Relaxed structures from a DFT study of gaseous BCl2(NEt2); name: dichloro(diethylamino)borane

They can include metastable forms and fragments. An ion may have rearranged or come apart. Learned potentials proposed many of the starting structures.

The neutral form of BCl2(NEt2) (1 B, 4 C, 2 Cl, 10 H and 1 N atoms, singlet), relaxed in ωB97X-D3(BJ):
18
pbc="F F F"
B 1.725 0.595 -0.519
Cl 3.106 0.524 0.589
Cl 2.035 1.248 -2.138
C -0.898 -1.051 -1.831
C -0.699 0.232 -1.031
N 0.465 0.16 -0.14
C 0.188 -0.408 1.184
C -0.272 0.648 2.184
H -0.034 -1.229 -2.489
H -1.008 -1.923 -1.167
H -1.801 -0.983 -2.457
H -0.574 1.086 -1.711
H -1.586 0.445 -0.414
H -0.58 -1.189 1.065
H 1.093 -0.909 1.553
H -1.169 1.176 1.824
H 0.522 1.393 2.346
H -0.515 0.185 3.154

The cation of BCl2(NEt2) (1 B, 4 C, 2 Cl, 10 H and 1 N atoms, charge +1, doublet), relaxed in ωB97X-D3(BJ):
18
pbc="F F F"
B 1.779 0.589 -0.513
Cl 3.018 0.563 0.671
Cl 2.031 1.113 -2.125
C -0.847 -1.023 -1.88
C -0.735 0.253 -1.015
N 0.392 0.129 -0.113
C 0.134 -0.453 1.188
C -0.231 0.666 2.191
H 0.045 -1.157 -2.507
H -0.993 -1.916 -1.255
H -1.723 -0.905 -2.534
H -0.584 1.131 -1.657
H -1.643 0.379 -0.408
H -0.706 -1.156 1.085
H 1.032 -0.984 1.527
H -1.127 1.214 1.866
H 0.603 1.368 2.321
H -0.443 0.187 3.158

The anion of BCl2(NEt2) (1 B, 4 C, 2 Cl, 10 H and 1 N atoms, charge -1, doublet), relaxed in ωB97X-D3(BJ):
18
pbc="F F F"
B 1.848 0.2 -0.638
Cl 3.105 0.851 0.632
Cl 2.054 1.099 -2.275
C -0.913 -1.014 -1.798
C -0.676 0.283 -1.011
N 0.466 0.242 -0.12
C 0.202 -0.385 1.161
C -0.323 0.603 2.205
H -0.041 -1.224 -2.436
H -1.05 -1.874 -1.122
H -1.81 -0.933 -2.438
H -0.54 1.111 -1.723
H -1.581 0.524 -0.421
H -0.519 -1.222 1.046
H 1.134 -0.839 1.531
H -1.249 1.095 1.862
H 0.431 1.386 2.382
H -0.541 0.097 3.164
